Relaxed structures from a DFT study of C at the coincidence interface of Cu(111) with Al-terminated α-Al2O3(0001)

They can include metastable forms and reference structures, such as a clean host or a free molecule. Learned potentials proposed many of the starting structures, and made any amorphous part.

A slab (Al32CCu94O48), relaxed in r2SCAN with the first 29 atoms held:
175
Lattice="8.8491 2.1896 0 -6.3208 6.5688 0 0 0 36.88" pbc="T T F"
O 0.33 1.472 13.375
O -2.054 2.278 13.415
O 4.767 2.576 13.393
O 2.378 3.343 13.393
O -0.175 3.919 13.4
O -2.837 4.761 13.4
O 4.237 5.027 13.393
O -5.208 5.547 13.375
O 1.584 5.838 13.415
O -0.777 6.645 13.4
O -3.318 7.209 13.415
O 1.09 8.306 13.375
Al 1.89 1.812 13.943
Al 6.336 2.918 13.943
Al -1.263 5.108 13.944
Al 3.155 6.215 13.943
Cu -2.489 2.88 16.008
Cu 0.013 2.957 16.011
Cu -3.764 5.079 16.011
Cu 1.28 5.161 16.008
Cu -2.579 7.284 16.008
Cu -0.038 7.289 16.011
Cu 1.235 0.764 16.216
Cu 2.517 2.939 16.158
Cu 5.047 2.898 16.158
Cu 7.571 2.875 16.216
Cu 3.818 5.109 16.158
Cu 2.575 7.307 16.216
Cu -1.263 5.108 16.338
Al -3.159 3.283 6.5
Al 1.266 4.379 6.5
Al -6.319 6.568 6.5
Al -1.895 7.663 6.5
O -1.109 1.205 6.766
O 3.316 2.299 6.766
O 0.777 2.815 6.766
O -1.56 3.643 6.767
O 5.201 3.909 6.766
O -4.268 4.488 6.766
O 2.864 4.737 6.766
O 0.155 5.583 6.767
O -2.383 6.099 6.768
O -4.721 6.927 6.766
O 2.041 7.194 6.766
O -0.297 8.021 6.766
Al 1.898 1.824 7.718
Al 6.322 2.919 7.718
Al -1.263 5.108 7.72
Al 3.162 6.203 7.718
Al -0.631 2.554 7.954
Al 3.794 3.649 7.954
Al -3.791 5.838 7.954
Al 0.633 6.933 7.954
O 2.886 0.793 8.974
O 0.511 1.485 8.972
O 7.309 1.888 8.972
O 4.935 2.58 8.975
O 2.298 3.195 8.975
O -0.276 4.077 8.976
O 6.721 4.29 8.974
O -2.649 4.77 8.976
O 4.149 5.171 8.975
O 1.775 5.863 8.974
O -0.863 6.478 8.976
O 3.561 7.573 8.972
Al -3.159 3.284 9.879
Al 1.265 4.378 9.879
Al -6.319 6.568 9.873
Al -1.894 7.663 9.879
Al 1.899 1.825 10.303
Al 6.32 2.919 10.303
Al -1.263 5.108 10.305
Al 3.162 6.201 10.303
O -0.982 1.035 11.194
O 3.445 2.126 11.204
O 0.86 3.013 11.196
O -1.775 3.619 11.204
O 5.287 4.108 11.203
O -4.139 4.317 11.196
O 2.65 4.712 11.203
O 0.284 5.409 11.204
O -2.297 6.297 11.204
O -4.931 6.901 11.194
O 2.124 7.388 11.194
O -0.51 7.995 11.196
Al -0.633 2.554 12.204
Al 3.794 3.648 12.213
Al -3.79 5.84 12.204
Al 0.634 6.931 12.204
Al -6.319 6.568 12.437
Al 4.433 1.099 12.451
Al 1.266 4.37 12.451
Al 5.683 5.476 12.451
Cu -1.25 2.209 18.145
Cu -3.776 6.537 18.14
Cu 1.236 6.561 18.143
Cu 1.247 2.201 18.184
Cu 3.776 2.177 18.159
Cu 6.315 2.16 18.185
Cu -2.558 4.335 18.183
Cu 0.047 4.365 18.184
Cu 2.532 4.391 18.161
Cu 5.072 4.36 18.161
Cu -1.28 6.607 18.185
Cu 3.817 6.568 18.185
Cu 2.529 8.752 18.235
Cu 2.518 1.435 20.215
Cu -0.004 1.452 20.248
Cu 5.045 1.456 20.244
Cu -1.263 3.639 20.222
Cu 1.274 3.635 20.242
Cu 3.792 3.634 20.222
Cu 6.33 3.632 20.22
Cu -5.05 5.82 20.246
Cu -2.529 5.821 20.219
Cu -0.007 5.826 20.221
Cu 2.524 5.834 20.218
Cu 5.051 5.811 20.243
Cu 1.256 8.009 20.245
Cu 1.256 0.707 22.306
Cu -2.526 2.897 22.296
Cu -0.008 2.906 22.294
Cu 2.525 2.896 22.29
Cu 5.055 2.906 22.298
Cu 7.582 2.897 22.311
Cu -3.79 5.086 22.294
Cu -1.272 5.092 22.29
Cu 1.258 5.098 22.286
Cu 3.786 5.09 22.293
Cu -2.543 7.277 22.291
Cu -0.013 7.279 22.292
Cu 2.523 7.283 22.306
Cu 1.248 2.164 24.349
Cu -0.014 4.362 24.346
Cu 2.519 4.359 24.343
Cu -1.265 2.159 24.377
Cu 3.783 2.164 24.351
Cu 6.311 2.163 24.367
Cu -2.53 4.352 24.361
Cu 5.055 4.356 24.361
Cu -3.811 6.533 24.369
Cu 3.79 6.55 24.356
Cu -1.286 6.55 24.353
Cu 1.246 6.556 24.358
Cu 2.522 8.732 24.398
Cu 2.51 1.425 26.398
Cu 5.04 1.44 26.432
Cu -1.264 3.609 26.423
Cu 1.246 3.622 26.385
Cu 3.788 3.62 26.399
Cu 6.306 3.607 26.445
Cu -2.547 5.793 26.418
Cu -0.034 5.816 26.399
Cu 2.509 5.823 26.386
Cu 5.054 5.814 26.415
Cu 1.254 8.002 26.448
Cu 0.009 1.426 26.465
Cu -5.061 5.796 26.479
Cu 2.478 2.923 28.401
Cu 1.194 5.12 28.422
Cu 3.758 5.152 28.401
Cu -2.53 7.18 28.436
Cu -2.495 2.902 28.472
Cu -0.004 2.892 28.497
Cu 7.581 2.887 28.497
Cu -1.272 5.061 28.482
Cu -0.009 7.258 28.468
Cu 2.502 7.273 28.524
Cu 1.269 0.684 28.555
Cu 5.055 2.846 28.574
Cu -3.793 5.056 28.573
C 3.74 3.221 29.999
Cu 2.829 1.606 30.366
Cu 2.418 4.503 30.372
Cu 4.986 4.589 30.389

A slab (Al32CCu95O48), relaxed in r2SCAN with the first 29 atoms held:
176
Lattice="8.8491 2.1896 0 -6.3208 6.5688 0 0 0 36.88" pbc="T T F"
O 0.33 1.472 13.375
O -2.054 2.278 13.415
O 4.767 2.576 13.393
O 2.378 3.343 13.393
O -0.175 3.919 13.4
O -2.837 4.761 13.4
O 4.237 5.027 13.393
O -5.208 5.547 13.375
O 1.584 5.838 13.415
O -0.777 6.645 13.4
O -3.318 7.209 13.415
O 1.09 8.306 13.375
Al 1.89 1.812 13.943
Al 6.336 2.918 13.943
Al -1.263 5.108 13.944
Al 3.155 6.215 13.943
Cu -2.489 2.88 16.008
Cu 0.013 2.957 16.011
Cu -3.764 5.079 16.011
Cu 1.28 5.161 16.008
Cu -2.579 7.284 16.008
Cu -0.038 7.289 16.011
Cu 1.235 0.764 16.216
Cu 2.517 2.939 16.158
Cu 5.047 2.898 16.158
Cu 7.571 2.875 16.216
Cu 3.818 5.109 16.158
Cu 2.575 7.307 16.216
Cu -1.263 5.108 16.338
Al -3.159 3.283 6.5
Al 1.266 4.379 6.499
Al -6.319 6.568 6.5
Al -1.895 7.663 6.499
O -1.109 1.205 6.765
O 3.316 2.299 6.765
O 0.777 2.815 6.766
O -1.56 3.643 6.767
O 5.201 3.909 6.765
O -4.268 4.489 6.766
O 2.864 4.737 6.765
O 0.155 5.583 6.767
O -2.383 6.099 6.767
O -4.721 6.927 6.765
O 2.041 7.194 6.765
O -0.297 8.021 6.766
Al 1.898 1.824 7.717
Al 6.322 2.919 7.717
Al -1.263 5.108 7.719
Al 3.162 6.203 7.717
Al -0.631 2.554 7.953
Al 3.794 3.649 7.953
Al -3.791 5.838 7.953
Al 0.633 6.933 7.953
O 2.886 0.793 8.973
O 0.511 1.485 8.971
O 7.309 1.888 8.971
O 4.935 2.58 8.974
O 2.298 3.195 8.974
O -0.276 4.077 8.975
O 6.721 4.29 8.973
O -2.649 4.77 8.975
O 4.149 5.171 8.974
O 1.775 5.863 8.973
O -0.863 6.478 8.975
O 3.561 7.573 8.971
Al -3.159 3.284 9.878
Al 1.265 4.378 9.878
Al -6.319 6.568 9.872
Al -1.894 7.663 9.878
Al 1.899 1.825 10.302
Al 6.32 2.919 10.302
Al -1.263 5.108 10.305
Al 3.162 6.201 10.302
O -0.982 1.035 11.193
O 3.445 2.126 11.203
O 0.86 3.013 11.195
O -1.775 3.618 11.204
O 5.287 4.108 11.203
O -4.139 4.317 11.195
O 2.65 4.712 11.203
O 0.284 5.409 11.204
O -2.297 6.297 11.204
O -4.931 6.902 11.193
O 2.124 7.388 11.193
O -0.51 7.995 11.195
Al -0.633 2.554 12.204
Al 3.794 3.648 12.213
Al -3.79 5.84 12.204
Al 0.635 6.931 12.204
Al -6.319 6.568 12.437
Al 4.433 1.1 12.451
Al 1.267 4.37 12.451
Al 5.683 5.476 12.451
Cu -1.252 2.211 18.142
Cu -3.777 6.537 18.143
Cu 1.232 6.56 18.141
Cu 1.246 2.201 18.183
Cu 3.775 2.177 18.158
Cu 6.312 2.16 18.183
Cu -2.56 4.336 18.183
Cu 0.046 4.367 18.184
Cu 2.531 4.39 18.158
Cu 5.068 4.363 18.16
Cu -1.283 6.605 18.191
Cu 3.813 6.568 18.184
Cu 2.527 8.753 18.232
Cu 2.518 1.438 20.214
Cu -0.007 1.452 20.243
Cu 5.043 1.458 20.245
Cu -1.263 3.641 20.223
Cu 1.273 3.634 20.236
Cu 3.787 3.636 20.221
Cu 6.324 3.636 20.211
Cu -5.054 5.823 20.244
Cu -2.534 5.818 20.23
Cu -0.012 5.826 20.227
Cu 2.518 5.835 20.213
Cu 5.046 5.816 20.241
Cu 1.25 8.009 20.241
Cu 1.255 0.711 22.301
Cu -2.535 2.905 22.285
Cu -0.005 2.908 22.29
Cu 2.524 2.897 22.294
Cu 5.046 2.91 22.292
Cu 7.572 2.904 22.294
Cu -3.802 5.092 22.306
Cu -1.273 5.092 22.305
Cu 1.257 5.091 22.279
Cu 3.777 5.096 22.287
Cu -2.544 7.276 22.294
Cu -0.018 7.278 22.297
Cu 2.516 7.281 22.299
Cu -1.274 2.176 24.343
Cu 6.297 2.164 24.348
Cu 2.518 4.355 24.348
Cu 5.041 4.366 24.346
Cu 1.244 6.532 24.349
Cu 1.257 2.165 24.354
Cu 3.781 2.159 24.361
Cu -2.544 4.365 24.364
Cu -0.007 4.356 24.354
Cu -3.816 6.548 24.383
Cu -1.288 6.549 24.377
Cu 3.773 6.552 24.369
Cu 2.507 8.734 24.362
Cu -0.006 1.443 26.395
Cu 5.035 1.441 26.445
Cu -1.277 3.636 26.409
Cu 1.249 3.617 26.412
Cu 3.793 3.619 26.407
Cu 6.32 3.62 26.383
Cu -2.563 5.834 26.443
Cu -0.028 5.806 26.419
Cu 2.515 5.793 26.415
Cu 5.037 5.819 26.412
Cu 1.234 7.959 26.386
Cu 2.504 1.432 26.458
Cu -5.097 5.823 26.457
Cu 7.633 2.76 28.366
Cu -2.57 2.949 28.44
Cu 2.543 2.93 28.442
Cu 1.198 5.097 28.449
Cu -0.079 2.946 28.511
Cu 5.145 2.915 28.482
Cu -3.808 5.096 28.469
Cu -1.309 5.12 28.46
Cu 3.823 5.091 28.489
Cu 2.513 7.17 28.508
Cu -0.046 7.257 28.495
Cu 1.223 0.649 28.607
Cu -2.56 7.296 28.556
C -0.219 1.445 29.789
Cu 6.774 3.666 30.323
Cu 3.859 2.47 30.405
Cu 2.468 4.445 30.367
Cu 1.346 2.294 30.462

A slab (Al32Cu95O48), relaxed in r2SCAN with the first 29 atoms held:
175
Lattice="8.8491 2.1896 0 -6.3208 6.5688 0 0 0 36.88" pbc="T T F"
O 0.33 1.472 13.375
O -2.054 2.278 13.415
O 4.767 2.576 13.393
O 2.378 3.343 13.393
O -0.175 3.919 13.4
O -2.837 4.761 13.4
O 4.237 5.027 13.393
O -5.208 5.547 13.375
O 1.584 5.838 13.415
O -0.777 6.645 13.4
O -3.318 7.209 13.415
O 1.09 8.306 13.375
Al 1.89 1.812 13.943
Al 6.336 2.918 13.943
Al -1.263 5.108 13.944
Al 3.155 6.215 13.943
Cu -2.489 2.88 16.008
Cu 0.013 2.957 16.011
Cu -3.764 5.079 16.011
Cu 1.28 5.161 16.008
Cu -2.579 7.284 16.008
Cu -0.038 7.289 16.011
Cu 1.235 0.764 16.216
Cu 2.517 2.939 16.158
Cu 5.047 2.898 16.158
Cu 7.571 2.875 16.216
Cu 3.818 5.109 16.158
Cu 2.575 7.307 16.216
Cu -1.263 5.108 16.338
Al -3.159 3.283 6.5
Al 1.266 4.379 6.5
Al -6.319 6.568 6.5
Al -1.895 7.663 6.5
O -1.109 1.205 6.766
O 3.316 2.299 6.766
O 0.777 2.815 6.766
O -1.56 3.643 6.767
O 5.201 3.909 6.766
O -4.268 4.488 6.766
O 2.864 4.737 6.766
O 0.155 5.583 6.767
O -2.383 6.099 6.767
O -4.721 6.927 6.766
O 2.041 7.194 6.766
O -0.297 8.021 6.766
Al 1.898 1.824 7.717
Al 6.322 2.919 7.717
Al -1.263 5.108 7.72
Al 3.162 6.203 7.717
Al -0.631 2.554 7.954
Al 3.794 3.649 7.954
Al -3.791 5.838 7.954
Al 0.633 6.933 7.954
O 2.886 0.793 8.974
O 0.511 1.485 8.972
O 7.309 1.888 8.972
O 4.935 2.58 8.975
O 2.298 3.195 8.975
O -0.276 4.077 8.976
O 6.721 4.29 8.974
O -2.649 4.77 8.976
O 4.149 5.171 8.975
O 1.775 5.863 8.974
O -0.863 6.478 8.976
O 3.561 7.573 8.972
Al -3.159 3.284 9.879
Al 1.265 4.378 9.879
Al -6.319 6.568 9.873
Al -1.894 7.663 9.879
Al 1.899 1.825 10.303
Al 6.32 2.919 10.303
Al -1.263 5.108 10.305
Al 3.162 6.201 10.303
O -0.982 1.035 11.194
O 3.445 2.126 11.203
O 0.86 3.013 11.196
O -1.775 3.619 11.204
O 5.287 4.108 11.203
O -4.139 4.317 11.196
O 2.65 4.712 11.203
O 0.284 5.409 11.204
O -2.297 6.297 11.204
O -4.931 6.902 11.194
O 2.124 7.388 11.194
O -0.51 7.995 11.196
Al -0.633 2.554 12.204
Al 3.794 3.648 12.213
Al -3.79 5.84 12.204
Al 0.634 6.931 12.204
Al -6.319 6.568 12.437
Al 4.433 1.099 12.451
Al 1.267 4.37 12.451
Al 5.683 5.476 12.451
Cu -1.249 2.21 18.143
Cu -3.775 6.537 18.142
Cu 1.236 6.561 18.144
Cu 1.249 2.202 18.184
Cu 3.777 2.177 18.158
Cu 6.316 2.16 18.185
Cu -2.558 4.335 18.183
Cu 0.048 4.367 18.184
Cu 2.532 4.391 18.159
Cu 5.072 4.362 18.159
Cu -1.28 6.607 18.186
Cu 3.816 6.569 18.185
Cu 2.529 8.753 18.235
Cu 2.52 1.437 20.212
Cu -0.002 1.455 20.245
Cu 5.048 1.456 20.242
Cu -1.261 3.641 20.223
Cu 1.277 3.639 20.241
Cu 3.793 3.635 20.218
Cu 6.331 3.635 20.213
Cu -5.05 5.82 20.247
Cu -2.529 5.817 20.222
Cu -0.008 5.826 20.227
Cu 2.522 5.835 20.217
Cu 5.05 5.814 20.242
Cu 1.257 8.009 20.248
Cu 1.258 0.711 22.302
Cu -2.528 2.9 22.287
Cu -0.002 2.911 22.292
Cu 2.527 2.899 22.286
Cu 5.057 2.906 22.288
Cu 7.582 2.903 22.303
Cu -3.794 5.086 22.303
Cu -1.272 5.091 22.301
Cu 1.257 5.1 22.293
Cu 3.782 5.091 22.288
Cu -2.54 7.274 22.283
Cu -0.01 7.277 22.301
Cu 2.523 7.28 22.311
Cu 3.786 2.163 24.334
Cu 2.516 4.361 24.348
Cu 5.05 4.361 24.343
Cu -1.26 2.177 24.355
Cu 1.253 2.17 24.351
Cu 6.315 2.162 24.357
Cu -2.537 4.351 24.371
Cu -0.01 4.368 24.362
Cu -3.805 6.54 24.366
Cu -1.283 6.544 24.363
Cu 3.786 6.54 24.367
Cu 1.254 6.556 24.383
Cu 2.514 8.739 24.382
Cu -0.009 1.44 26.444
Cu 2.516 1.426 26.396
Cu 5.037 1.417 26.402
Cu -1.26 3.625 26.438
Cu 1.24 3.622 26.404
Cu 3.779 3.622 26.38
Cu 6.336 3.627 26.378
Cu -5.079 5.79 26.425
Cu -2.552 5.806 26.433
Cu -0.02 5.828 26.429
Cu 2.52 5.801 26.43
Cu 5.048 5.791 26.434
Cu 1.248 8.011 26.476
Cu 5.086 2.877 28.338
Cu 1.238 0.63 28.448
Cu 2.507 2.886 28.39
Cu 1.211 5.116 28.45
Cu -2.509 2.912 28.473
Cu -3.801 5.062 28.473
Cu -1.284 5.093 28.474
Cu 3.813 5.077 28.522
Cu 2.513 7.231 28.515
Cu -2.561 7.252 28.515
Cu -0.031 7.285 28.532
Cu -0.014 2.895 28.562
Cu 7.609 2.896 28.561
Cu 3.905 2.401 30.339
Cu 6.05 3.59 30.325
Cu 2.399 4.292 30.343
Cu 1.473 2.034 30.353

A slab (Al32CCu95O48), relaxed in r2SCAN with the first 29 atoms held:
176
Lattice="8.8491 2.1896 0 -6.3208 6.5688 0 0 0 36.88" pbc="T T F"
O 0.33 1.472 13.375
O -2.054 2.278 13.415
O 4.767 2.576 13.393
O 2.378 3.343 13.393
O -0.175 3.919 13.4
O -2.837 4.761 13.4
O 4.237 5.027 13.393
O -5.208 5.547 13.375
O 1.584 5.838 13.415
O -0.777 6.645 13.4
O -3.318 7.209 13.415
O 1.09 8.306 13.375
Al 1.89 1.812 13.943
Al 6.336 2.918 13.943
Al -1.263 5.108 13.944
Al 3.155 6.215 13.943
Cu -2.489 2.88 16.008
Cu 0.013 2.957 16.011
Cu -3.764 5.079 16.011
Cu 1.28 5.161 16.008
Cu -2.579 7.284 16.008
Cu -0.038 7.289 16.011
Cu 1.235 0.764 16.216
Cu 2.517 2.939 16.158
Cu 5.047 2.898 16.158
Cu 7.571 2.875 16.216
Cu 3.818 5.109 16.158
Cu 2.575 7.307 16.216
Cu -1.263 5.108 16.338
Al -3.159 3.284 6.5
Al 1.266 4.379 6.5
Al -6.319 6.568 6.5
Al -1.895 7.663 6.5
O -1.109 1.205 6.766
O 3.316 2.3 6.766
O 0.777 2.816 6.766
O -1.56 3.643 6.767
O 5.201 3.91 6.766
O -4.268 4.489 6.766
O 2.864 4.737 6.766
O 0.155 5.584 6.767
O -2.383 6.099 6.767
O -4.72 6.927 6.766
O 2.041 7.194 6.766
O -0.297 8.021 6.766
Al 1.898 1.824 7.718
Al 6.322 2.919 7.717
Al -1.263 5.108 7.72
Al 3.162 6.203 7.717
Al -0.631 2.554 7.954
Al 3.794 3.649 7.954
Al -3.791 5.838 7.954
Al 0.633 6.933 7.954
O 2.886 0.793 8.974
O 0.511 1.485 8.972
O 7.309 1.888 8.972
O 4.935 2.58 8.975
O 2.298 3.195 8.975
O -0.276 4.077 8.976
O 6.721 4.29 8.974
O -2.649 4.77 8.976
O 4.149 5.171 8.975
O 1.775 5.863 8.974
O -0.863 6.478 8.976
O 3.561 7.573 8.972
Al -3.159 3.284 9.879
Al 1.265 4.378 9.879
Al -6.319 6.568 9.873
Al -1.894 7.663 9.879
Al 1.899 1.825 10.303
Al 6.32 2.919 10.303
Al -1.263 5.108 10.305
Al 3.162 6.202 10.303
O -0.982 1.035 11.194
O 3.445 2.126 11.204
O 0.86 3.013 11.196
O -1.776 3.619 11.204
O 5.287 4.108 11.203
O -4.139 4.318 11.195
O 2.65 4.712 11.203
O 0.284 5.409 11.204
O -2.297 6.297 11.204
O -4.931 6.902 11.194
O 2.124 7.389 11.194
O -0.51 7.995 11.196
Al -0.633 2.554 12.204
Al 3.794 3.649 12.213
Al -3.79 5.84 12.204
Al 0.634 6.931 12.204
Al -6.319 6.568 12.437
Al 4.433 1.099 12.451
Al 1.266 4.37 12.451
Al 5.682 5.476 12.451
Cu -1.251 2.213 18.145
Cu -3.777 6.539 18.142
Cu 1.234 6.566 18.141
Cu 1.246 2.204 18.184
Cu 3.775 2.18 18.156
Cu 6.316 2.164 18.186
Cu -2.557 4.339 18.186
Cu 0.046 4.37 18.185
Cu 2.529 4.394 18.158
Cu 5.071 4.365 18.159
Cu -1.283 6.611 18.182
Cu 3.816 6.571 18.185
Cu 2.529 8.755 18.237
Cu 2.518 1.442 20.212
Cu 5.043 1.465 20.238
Cu -1.262 3.648 20.227
Cu 1.27 3.638 20.24
Cu 3.787 3.642 20.214
Cu 6.329 3.641 20.22
Cu -5.049 5.827 20.249
Cu -2.527 5.825 20.22
Cu -0.011 5.836 20.22
Cu 2.519 5.84 20.21
Cu 5.049 5.817 20.244
Cu 1.255 8.019 20.25
Cu -0.006 1.461 20.252
Cu 1.257 0.718 22.308
Cu -2.524 2.908 22.298
Cu -0.011 2.914 22.311
Cu 2.518 2.901 22.283
Cu 5.048 2.917 22.288
Cu 7.578 2.915 22.318
Cu -3.783 5.094 22.293
Cu -1.272 5.102 22.304
Cu 1.249 5.106 22.274
Cu 3.779 5.097 22.285
Cu -2.54 7.285 22.283
Cu -0.018 7.293 22.294
Cu 2.523 7.29 22.299
Cu 3.775 2.175 24.337
Cu 2.503 4.364 24.321
Cu 5.051 4.371 24.347
Cu 1.238 6.563 24.337
Cu 3.8 6.558 24.332
Cu -1.268 2.176 24.414
Cu 1.244 2.175 24.368
Cu 6.3 2.184 24.364
Cu -2.522 4.358 24.384
Cu -0.017 4.369 24.367
Cu -3.794 6.54 24.36
Cu -1.291 6.56 24.364
Cu 2.52 8.746 24.385
Cu 2.525 5.851 26.329
Cu 2.513 1.415 26.387
Cu 5.016 1.446 26.409
Cu 1.234 3.646 26.406
Cu 3.77 3.634 26.365
Cu -5.041 5.819 26.418
Cu -0.05 5.839 26.4
Cu 5.062 5.821 26.419
Cu 1.229 8.015 26.412
Cu 0.005 1.438 26.493
Cu -1.267 3.62 26.507
Cu 6.294 3.632 26.451
Cu -2.527 5.779 26.482
Cu 1.273 5.264 28.349
Cu 2.473 2.849 28.357
Cu 3.737 5.099 28.359
Cu 2.506 7.376 28.406
Cu 5.016 2.852 28.486
Cu 7.54 2.903 28.491
Cu -2.545 7.207 28.466
Cu -0.052 7.32 28.477
Cu 1.274 0.683 28.555
Cu -0.03 2.833 28.638
Cu -2.596 2.866 28.556
Cu -3.804 5.069 28.567
Cu -1.231 5.048 28.699
C 0.284 4.374 29.686
Cu 3.506 2.124 30.34
Cu 3.472 6.377 30.326
Cu 2.069 4.214 30.365
Cu 4.589 4.257 30.403

A slab (Al32CCu94O48), relaxed in r2SCAN with the first 29 atoms held:
175
Lattice="8.8491 2.1896 0 -6.3208 6.5688 0 0 0 36.88" pbc="T T F"
O 0.33 1.472 13.375
O -2.054 2.278 13.415
O 4.767 2.576 13.393
O 2.378 3.343 13.393
O -0.175 3.919 13.4
O -2.837 4.761 13.4
O 4.237 5.027 13.393
O -5.208 5.547 13.375
O 1.584 5.838 13.415
O -0.777 6.645 13.4
O -3.318 7.209 13.415
O 1.09 8.306 13.375
Al 1.89 1.812 13.943
Al 6.336 2.918 13.943
Al -1.263 5.108 13.944
Al 3.155 6.215 13.943
Cu -2.489 2.88 16.008
Cu 0.013 2.957 16.011
Cu -3.764 5.079 16.011
Cu 1.28 5.161 16.008
Cu -2.579 7.284 16.008
Cu -0.038 7.289 16.011
Cu 1.235 0.764 16.216
Cu 2.517 2.939 16.158
Cu 5.047 2.898 16.158
Cu 7.571 2.875 16.216
Cu 3.818 5.109 16.158
Cu 2.575 7.307 16.216
Cu -1.263 5.108 16.338
Al -3.159 3.283 6.5
Al 1.266 4.379 6.5
Al -6.319 6.568 6.5
Al -1.895 7.663 6.5
O -1.109 1.205 6.765
O 3.316 2.299 6.766
O 0.777 2.815 6.766
O -1.56 3.643 6.767
O 5.201 3.909 6.766
O -4.268 4.488 6.766
O 2.864 4.737 6.766
O 0.155 5.583 6.767
O -2.383 6.099 6.767
O -4.721 6.927 6.765
O 2.041 7.194 6.765
O -0.297 8.021 6.766
Al 1.898 1.824 7.717
Al 6.322 2.919 7.717
Al -1.263 5.108 7.72
Al 3.162 6.203 7.717
Al -0.631 2.554 7.954
Al 3.794 3.649 7.954
Al -3.791 5.838 7.954
Al 0.633 6.933 7.954
O 2.886 0.793 8.974
O 0.511 1.485 8.971
O 7.309 1.888 8.971
O 4.935 2.58 8.974
O 2.298 3.195 8.974
O -0.276 4.077 8.975
O 6.721 4.29 8.973
O -2.649 4.77 8.975
O 4.149 5.171 8.974
O 1.775 5.863 8.973
O -0.863 6.478 8.975
O 3.561 7.573 8.971
Al -3.159 3.284 9.878
Al 1.265 4.378 9.878
Al -6.319 6.568 9.872
Al -1.894 7.663 9.878
Al 1.899 1.825 10.303
Al 6.32 2.919 10.303
Al -1.263 5.108 10.305
Al 3.162 6.201 10.303
O -0.982 1.035 11.193
O 3.445 2.126 11.203
O 0.86 3.013 11.195
O -1.775 3.619 11.204
O 5.287 4.108 11.203
O -4.139 4.317 11.195
O 2.65 4.712 11.203
O 0.284 5.409 11.204
O -2.297 6.297 11.204
O -4.931 6.902 11.193
O 2.124 7.388 11.193
O -0.51 7.995 11.195
Al -0.633 2.554 12.204
Al 3.794 3.649 12.213
Al -3.79 5.84 12.204
Al 0.634 6.931 12.204
Al -6.319 6.568 12.437
Al 4.433 1.099 12.451
Al 1.266 4.37 12.451
Al 5.682 5.476 12.451
Cu -1.248 2.21 18.144
Cu -3.776 6.537 18.143
Cu 1.236 6.563 18.144
Cu 1.248 2.201 18.184
Cu 3.775 2.177 18.156
Cu 6.315 2.16 18.183
Cu -2.556 4.336 18.182
Cu 0.048 4.367 18.183
Cu 2.532 4.393 18.157
Cu 5.072 4.362 18.157
Cu -1.282 6.606 18.184
Cu 3.816 6.569 18.184
Cu 2.529 8.753 18.235
Cu 2.52 1.438 20.214
Cu -0.001 1.455 20.248
Cu 5.047 1.458 20.238
Cu -1.257 3.642 20.221
Cu 1.277 3.638 20.237
Cu 3.792 3.636 20.216
Cu 6.33 3.635 20.215
Cu -5.052 5.822 20.247
Cu -2.529 5.817 20.221
Cu -0.009 5.83 20.222
Cu 2.523 5.836 20.215
Cu 5.05 5.813 20.237
Cu 1.257 8.013 20.247
Cu 1.261 0.711 22.308
Cu -2.523 2.903 22.281
Cu 0 2.908 22.295
Cu 2.526 2.9 22.287
Cu 5.055 2.905 22.288
Cu 7.584 2.907 22.309
Cu -3.795 5.088 22.294
Cu -1.268 5.093 22.294
Cu 1.257 5.101 22.282
Cu 3.786 5.094 22.286
Cu -2.538 7.274 22.28
Cu -0.008 7.284 22.294
Cu 2.521 7.284 22.309
Cu 3.782 2.158 24.333
Cu -2.53 4.356 24.347
Cu -0.009 4.364 24.347
Cu 2.515 4.366 24.335
Cu 5.06 4.36 24.333
Cu -1.276 6.545 24.348
Cu -1.261 2.17 24.376
Cu 1.251 2.167 24.363
Cu 6.318 2.164 24.363
Cu -3.802 6.538 24.376
Cu 1.251 6.554 24.377
Cu 3.788 6.552 24.363
Cu 2.521 8.736 24.381
Cu 2.535 1.443 26.415
Cu 5.05 1.419 26.39
Cu -1.261 3.628 26.416
Cu 1.241 3.632 26.39
Cu 3.785 3.624 26.352
Cu 6.301 3.633 26.418
Cu -2.536 5.803 26.413
Cu -0.017 5.822 26.414
Cu 2.52 5.797 26.416
Cu 5.062 5.823 26.391
Cu -0.002 1.448 26.487
Cu -5.053 5.803 26.483
Cu 1.243 8 26.488
C 2.526 8.732 27.841
Cu 5.026 2.82 28.397
Cu 2.472 2.949 28.394
Cu 3.859 5.095 28.396
Cu -2.517 2.948 28.465
Cu -0.026 2.93 28.527
Cu -3.76 5.081 28.525
Cu -1.272 5.081 28.474
Cu 1.199 5.071 28.461
Cu -2.495 7.226 28.463
Cu -0.028 7.236 28.526
Cu 1.425 0.8 28.763
Cu 7.415 2.989 28.757
Cu 2.521 7.079 28.754
Cu 3.599 2.206 30.302
Cu 5.097 4.172 30.303
Cu 2.647 4.486 30.301
